Relaxed structures from a DFT study of cleavage through a sheet of Ca on Ru sites in the (0001) plane of Ru (P63/mmc); 3.95 Ca per nm² or 1 per 4 primitive cells of the plane, neutral cell, cut between atomic planes 2.13 Å apart

They can include metastable forms, forms that only their symmetry keeps from distorting, and reference structures, such as a clean host or a free molecule. Many lattices were held, and may come from another functional. Learned potentials proposed many of the starting structures, and made any amorphous part.

A slab (1 Ca and 31 Ru atoms), relaxed in r2SCAN with the first 8 atoms held:
32
Lattice="5.4084 0 0 2.7042 4.6838 0 0 0 27.4" pbc="T T F"
Ru 1.352 0.781 12.641
Ru 4.056 0.781 12.641
Ru 2.704 3.123 12.641
Ru 5.408 3.123 12.641
Ru 2.704 1.561 14.771
Ru 5.408 1.561 14.771
Ru 4.056 3.903 14.771
Ru 6.76 3.903 14.771
Ru 2.704 1.568 6.332
Ru 5.418 1.567 6.331
Ru 4.057 3.902 6.337
Ru 6.766 3.9 6.333
Ru 1.355 0.78 8.373
Ru 4.06 0.782 8.385
Ru 2.71 3.125 8.371
Ru 5.409 3.124 8.373
Ru 2.703 1.563 10.512
Ru 5.413 1.564 10.513
Ru 4.057 3.903 10.521
Ru 6.762 3.901 10.512
Ru 1.351 0.783 16.885
Ru 4.05 0.775 16.895
Ru 2.703 3.124 16.895
Ru 5.408 3.123 16.889
Ru 2.732 1.541 19.017
Ru 5.367 1.538 18.992
Ru 4.056 3.907 19.008
Ru 6.757 3.932 19.031
Ru 1.289 0.847 21.032
Ru 5.38 3.019 21.042
Ru 2.746 3.097 21.05
Ca 3.979 0.676 22.374

A periodic cell of the crystal with a sheet of the guest (CaRu31), relaxed in r2SCAN:
{"group": "P-6m2", "cell": {"a": 5.408, "c": 17.218}, "sites": [["Ca", "1c", "1/3", "2/3", 0], ["Ru", "1d", "1/3", "2/3", 0.5], ["Ru", "2g", 0, 0, 0.1221], ["Ru", "2g", 0, 0, 0.3759], ["Ru", "2h", "1/3", "2/3", 0.2518], ["Ru", "3j", 0.3336, 0.1668, 0], ["Ru", "3k", 0.3324, 0.1662, 0.5], ["Ru", "6n", 0.0004, 0.5002, 0.3767], ["Ru", "6n", 0.3289, 0.1645, 0.254], ["Ru", "6n", 0.5041, 0.0083, 0.1328]]}
